Relaxed structures: Hg2AsI

In Hg2AsI, every Hg atom was replaced by Mg, Zn or Cd. Each began in the structure of Hg2AsI, and the atoms and the lattice relaxed within its symmetry.

Cd2AsI (P3m1), relaxed in PBEsol (GPAW) (doubtful):
{"group": "P3m1", "cell": {"a": 4.198, "c": 7.385}, "sites": [["As", "1a", 0, 0, 0.4581], ["Cd", "1b", "1/3", "2/3", 0.271], ["Cd", "1c", "2/3", "1/3", 0.6165], ["I", "1c", "2/3", "1/3", 0.0029]]}

Cd2AsI (P3m1), held on the lattice of Hg2AsI, relaxed in PBEsol (GPAW):
{"group": "P3m1", "cell": {"a": 4.173, "c": 7.699}, "sites": [["As", "1a", 0, 0, 0.4579], ["Cd", "1b", "1/3", "2/3", 0.2701], ["Cd", "1c", "2/3", "1/3", 0.6198], ["I", "1c", "2/3", "1/3", 0.0009]]}
